Relaxed structures: I4/m Hf5Te4(100) on F-43m TaRuSb(110)

2 cells of Hf5Te4(100) on 3 of TaRuSb(110), with [001] along [1-1-2]; the film is strained by −0.3% and −0.4% in the plane and +0.2% along its normal. The learned potential PET-MAD placed the film on the substrate, for up to three pairs of terminations. DFT then relaxed up to 6 Å on each side of the interface, with the rest of the substrate held and the rest of the film rigid, and the same atoms of each slab alone.

The interface (30 Hf, 33 Ru, 33 Sb, 33 Ta and 24 Te atoms), relaxed in r2SCAN+rVV10:
153
Lattice="4.342 6.1405 0 -8.684 6.1405 0 0 0 53.76" pbc="T T F"
Sb 0.003 2.966 6.888
Sb -4.339 9.106 6.888
Sb 0.003 9.106 6.888
Ru -6.508 4.646 7.2
Ru -2.166 4.646 7.2
Ru 2.176 4.646 7.2
Ta -8.682 6.138 7.2
Ta -4.34 6.138 7.2
Ta 0.002 6.138 7.2
Ru 0 1.496 9.24
Ta -2.169 3.086 9.171
Ta 2.173 3.086 9.171
Ru -4.342 7.636 9.24
Ru 0 7.636 9.24
Ta -2.169 9.227 9.171
Sb -6.513 6.159 9.295
Sb -2.171 6.159 9.295
Sb 2.171 6.159 9.295
Sb 0 3.068 11.383
Ru -6.513 4.607 11.417
Ru -2.171 4.607 11.417
Ru 2.171 4.607 11.417
Ta -4.34 6.13 11.429
Ta 0.002 6.13 11.429
Sb -4.342 9.208 11.383
Sb 0 9.208 11.383
Ta -4.34 12.27 11.429
Ru 0 1.535 13.568
Ta -2.171 3.07 13.568
Ta 2.171 3.07 13.568
Sb -6.513 6.141 13.568
Sb -2.171 6.141 13.568
Sb 2.171 6.141 13.568
Ru -4.342 7.676 13.568
Ru 0 7.676 13.568
Ta -2.171 9.211 13.568
Ta 0 0 15.739
Sb -4.342 3.07 15.739
Sb 0 3.07 15.739
Ru -6.513 4.605 15.739
Ru -2.171 4.605 15.739
Ru 2.171 4.605 15.739
Ta -4.342 6.141 15.739
Ta 0 6.141 15.739
Sb -4.342 9.211 15.739
Ru 0 1.535 17.91
Ta -2.171 3.07 17.91
Ta 2.171 3.07 17.91
Sb -6.513 6.141 17.91
Sb -2.171 6.141 17.91
Sb 2.171 6.141 17.91
Ru -4.342 7.676 17.91
Ru 0 7.676 17.91
Ta -2.171 9.211 17.91
Ta 0 0 20.081
Sb -4.342 3.07 20.081
Sb 0 3.07 20.081
Ru -6.513 4.605 20.081
Ru -2.171 4.605 20.081
Ru 2.171 4.605 20.081
Ta -4.342 6.141 20.081
Ta 0 6.141 20.081
Sb -4.342 9.211 20.081
Ru 0 1.535 22.252
Ta -2.171 3.07 22.252
Ta 2.171 3.07 22.252
Sb -6.513 6.141 22.252
Sb -2.171 6.141 22.252
Sb 2.171 6.141 22.252
Ru -4.342 7.676 22.252
Ru 0 7.676 22.252
Ta -2.171 9.211 22.252
Ta 0.002 0.014 24.423
Sb -4.346 3.086 24.406
Ru -6.526 4.616 24.403
Ru -2.164 4.595 24.417
Ru 2.185 4.605 24.416
Ta -4.349 6.143 24.407
Ta 0.006 6.136 24.404
Sb -4.348 9.207 24.427
Sb 0.015 3.067 24.452
Sb -6.515 6.157 26.544
Sb -2.196 6.173 26.534
Sb 2.223 6.158 26.541
Ru 0.024 7.669 26.524
Ta -2.172 3.086 26.621
Ru -4.352 7.654 26.596
Ta -2.195 9.22 26.582
Ru 0.019 1.558 26.665
Ta -6.484 9.209 26.666
Ta -0.02 5.957 28.488
Ru -6.519 4.616 28.61
Ru 2.245 4.602 28.713
Ru -2.21 4.688 28.74
Ta -4.351 6.158 28.738
Sb -0.1 9.113 28.767
Ta -4.293 12.206 28.76
Sb -0.006 2.995 28.986
Sb -4.284 9.078 28.953
Te 1.971 6.81 30.331
Te -6.458 6.229 30.752
Hf -2.608 3.51 31.066
Hf -0.883 6.435 31.144
Hf 1.514 4.223 31.41
Hf -0.017 1.523 31.663
Te -0.941 8.975 32.55
Te -3.244 5.871 32.665
Hf -0.707 4.186 33.241
Hf 1.444 7.186 33.176
Te -4.825 11.539 33.535
Te -6.942 8.562 33.713
Hf -3.503 3.784 34.63
Hf -1.31 6.904 34.601
Hf -0.661 1.71 35.172
Hf 1.561 4.864 35.203
Te -5.746 5.372 35.46
Te -3.558 8.442 35.469
Te -1.181 4.463 36.215
Te 0.99 7.533 36.215
Hf -6.237 8.03 36.476
Hf -4.066 11.101 36.476
Hf -3.449 6.048 37.092
Hf -1.278 9.118 37.092
Te 0.028 1.295 37.963
Te 2.199 4.365 37.963
Hf -6.179 5.683 38.51
Hf -4.008 8.753 38.51
Te -3.706 3.927 39.053
Te -1.535 6.997 39.053
Hf -6.743 8.389 39.923
Hf -4.572 11.459 39.923
Hf -3.949 6.405 40.537
Hf -1.778 9.475 40.537
Te -0.323 3.832 40.801
Te 1.848 6.902 40.801
Te -6.621 5.994 41.536
Te -4.45 9.065 41.536
Hf -3.033 3.449 41.827
Hf -0.862 6.519 41.827
Hf -0.171 1.425 42.437
Hf 2 4.495 42.437
Te -3.311 5.944 43.351
Te -1.14 9.015 43.351
Hf -0.768 4.148 43.792
Hf 1.403 7.218 43.792
Te -6.968 8.534 44.465
Te -4.797 11.605 44.465
Hf -3.34 3.663 45.112
Hf -1.169 6.733 45.112
Hf -0.854 1.907 45.69
Hf 1.317 4.977 45.69
Te -1.235 4.479 46.94
Te 0.936 7.549 46.94

The strained slab of I4/m Hf5Te4(100) alone (30 Hf and 24 Te atoms), relaxed in r2SCAN+rVV10:
54
Lattice="4.342 6.1405 0 -8.684 6.1405 0 0 0 30.24" pbc="T T F"
Te -0.258 3.822 6.724
Te 1.913 6.892 6.724
Hf -2.812 3.326 7.94
Hf -0.642 6.396 7.94
Hf -0.303 1.551 8.534
Hf 1.868 4.621 8.534
Te -3.208 5.908 9.187
Te -1.037 8.978 9.187
Hf -0.709 4.142 9.832
Hf 1.462 7.212 9.832
Te -6.867 8.495 10.295
Te -4.696 11.565 10.295
Hf -3.498 3.812 11.207
Hf -1.327 6.882 11.207
Hf -0.626 1.78 11.788
Hf 1.545 4.85 11.788
Te -5.723 5.376 12.089
Te -3.552 8.446 12.089
Te -1.17 4.472 12.827
Te 1.001 7.542 12.827
Hf -6.226 8.039 13.088
Hf -4.055 11.109 13.088
Hf -3.438 6.056 13.704
Hf -1.267 9.127 13.704
Te 0.039 1.304 14.575
Te 2.21 4.374 14.575
Hf -6.168 5.692 15.122
Hf -3.997 8.762 15.122
Te -3.695 3.936 15.665
Te -1.524 7.006 15.665
Hf -6.732 8.398 16.535
Hf -4.561 11.468 16.535
Hf -3.938 6.414 17.149
Hf -1.766 9.484 17.149
Te -0.311 3.841 17.413
Te 1.859 6.911 17.413
Te -6.609 6.003 18.148
Te -4.438 9.074 18.148
Hf -3.022 3.457 18.439
Hf -0.851 6.528 18.439
Hf -0.16 1.433 19.049
Hf 2.011 4.504 19.049
Te -3.3 5.953 19.963
Te -1.129 9.024 19.963
Hf -0.757 4.157 20.404
Hf 1.414 7.227 20.404
Te -6.957 8.543 21.077
Te -4.786 11.614 21.077
Hf -3.329 3.672 21.724
Hf -1.158 6.742 21.724
Hf -0.843 1.916 22.302
Hf 1.328 4.986 22.302
Te -1.224 4.488 23.552
Te 0.948 7.558 23.552
